Relaxed structures from a DFT study of the aqueous cleavage of the Si-N bond of Si(OH)3-NH2 (a cluster model of silicon nitride) by water (helped by H2SO4); 3 further explicit waters, its parts already together

They can include metastable forms and fragments. Learned potentials proposed many of the starting structures.

The reactants' complex (15 H, 1 N, 11 O, 1 S and 1 Si atoms, singlet), relaxed in B3LYP-D4 in a continuum of water:
29
pbc="F F F"
O -1.899 0.298 0.735
Si -1.605 -1.287 0.759
O -2.882 -2.168 1.225
O -1.084 -1.962 -0.599
N -0.29 -1.498 2.009
O -2.215 1.717 -1.612
O 2.042 2.576 2.36
S 1.253 1.839 1.373
O 1.6 0.381 1.395
O -0.207 1.972 1.666
O 1.53 2.369 0.001
O 2.976 -0.975 -0.476
O 0.876 -0.97 -2.079
O 0.307 1.556 -2.056
H -1.226 0.975 1.098
H -3.449 -1.863 1.95
H -0.345 -1.587 -1.158
H 0.497 -0.81 1.837
H -0.618 -1.331 2.97
H -2.75 1.261 -2.282
H -0.708 1.635 -1.917
H 3.731 -0.465 -0.807
H 0.12 -2.441 2.001
H 2.56 -0.408 0.223
H -2.284 1.167 -0.798
H 1.732 -1.028 -1.556
H 1.032 -1.411 -2.929
H 0.781 1.891 -1.195
H 0.524 0.566 -2.138

The products' complex (15 H, 1 N, 11 O, 1 S and 1 Si atoms, singlet), relaxed in B3LYP-D4 in a continuum of water:
29
pbc="F F F"
O -0.702 -0.522 1.986
Si -1.431 0.726 1.228
O -2.179 0.289 -0.155
O -2.655 1.279 2.158
N -1.308 -2.906 0.422
O 1.755 -1.121 1.27
O -0.33 0.393 -2.201
S 0.435 1.627 -2.472
O 1.807 1.524 -1.974
O 0.331 2.08 -3.841
O -0.283 2.775 -1.631
O 0.76 -1.924 -1.199
O 2.296 1.545 0.757
O -0.341 1.91 0.879
H -1.264 -2.2 1.18
H -1.615 0.27 -0.961
H -2.479 1.474 3.09
H -0.569 -2.661 -0.279
H -1.14 -3.843 0.803
H 2.13 -0.224 1.13
H 0.259 -0.741 1.771
H 0.436 -1.102 -1.635
H -2.234 -2.88 -0.019
H 1.23 -2.425 -1.883
H 1.547 -1.448 0.365
H 2.279 1.605 -0.226
H 2.961 2.182 1.061
H 0.635 1.791 1.034
H -0.329 2.525 -0.657

An intermediate (15 H, 1 N, 11 O, 1 S and 1 Si atoms, singlet), relaxed in B3LYP-D4 in a continuum of water:
29
pbc="F F F"
O -0.916 0.865 1.024
Si -0.668 -0.705 1.528
O -1.146 -1.198 3.035
O -0.11 -1.81 0.409
N -2.459 -1.108 0.917
O -1.44 1.394 -1.62
O 2.547 -0.655 0.332
S 2.233 0.258 1.459
O 1.006 -0.356 2.182
O 3.303 0.318 2.435
O 1.812 1.584 0.971
O 1.897 -0.142 -2.164
O -0.453 -1.118 -2.27
O 1.205 2.254 -1.697
H -0.123 1.434 1.082
H -0.467 -1.144 3.724
H 0.861 -1.848 0.333
H -3.168 -0.561 1.418
H -2.587 -0.911 -0.08
H -1.425 1.257 -0.643
H 0.228 2.131 -1.739
H 2.201 -0.377 -1.231
H -2.698 -2.095 1.056
H 1.669 0.87 -2.092
H -2.267 1.859 -1.818
H -0.952 -0.274 -2.172
H -0.468 -1.503 -1.364
H 1.417 2.18 -0.74
H 0.968 -0.598 -2.274

An intermediate (15 H, 1 N, 11 O, 1 S and 1 Si atoms, singlet), relaxed in B3LYP-D4 in a continuum of water:
29
pbc="F F F"
O -0.878 -0.85 2.699
Si 0.084 -0.253 1.491
O 0.091 1.364 1.163
O 1.134 -1.208 0.646
N 1.449 0.031 2.822
O -3.589 0.525 0.769
O 1.31 1.114 -2.907
S -0.234 1.24 -2.612
O -0.393 2.129 -1.46
O -0.709 -0.125 -2.286
O -0.796 1.751 -3.844
O -1.3 -0.609 0.24
O 2.775 0.363 -0.934
O 0.641 -2.486 -1.665
H -1.733 -1.232 2.456
H -0.202 1.653 0.272
H 0.843 -1.747 -0.137
H 2.302 0.429 2.416
H 1.145 0.676 3.558
H -4.244 0.401 0.062
H -0.007 -3.207 -1.681
H -1.096 -0.449 -0.727
H 1.721 -0.841 3.288
H -2.19 -0.165 0.422
H -3.498 1.488 0.856
H 1.858 0.817 -2.089
H 2.271 -0.209 -0.307
H 3.054 1.131 -0.41
H 0.192 -1.732 -2.101

An intermediate (15 H, 1 N, 11 O, 1 S and 1 Si atoms, singlet), relaxed in B3LYP-D4 in a continuum of water:
29
pbc="F F F"
O -0.147 -1.255 1.778
Si -1.485 -0.531 1.033
O -1.736 -0.756 -0.589
O -2.663 0.146 2.006
N -2.512 -2.212 1.273
O 2.144 -0.915 0.61
O -0.156 0.647 -2.426
S 0.202 2.072 -2.267
O 1.606 2.226 -1.873
O -0.168 2.886 -3.409
O -0.683 2.609 -1.079
O 1.576 -1.384 -1.833
O 2.639 1.586 0.58
O -0.577 0.947 0.804
H -0.225 -2.144 2.155
H -1.215 -0.203 -1.208
H -2.559 1.099 2.142
H -2.086 -3.011 0.793
H -2.638 -2.481 2.255
H 2.375 0.091 0.641
H 1.27 -1.048 1.112
H 2.348 -1.353 -2.418
H -3.453 -2.109 0.88
H 0.997 -0.633 -2.111
H 1.948 -1.131 -0.382
H 2.285 1.866 -0.3
H 3.586 1.795 0.56
H -0.028 1.247 1.543
H -0.646 1.952 -0.271
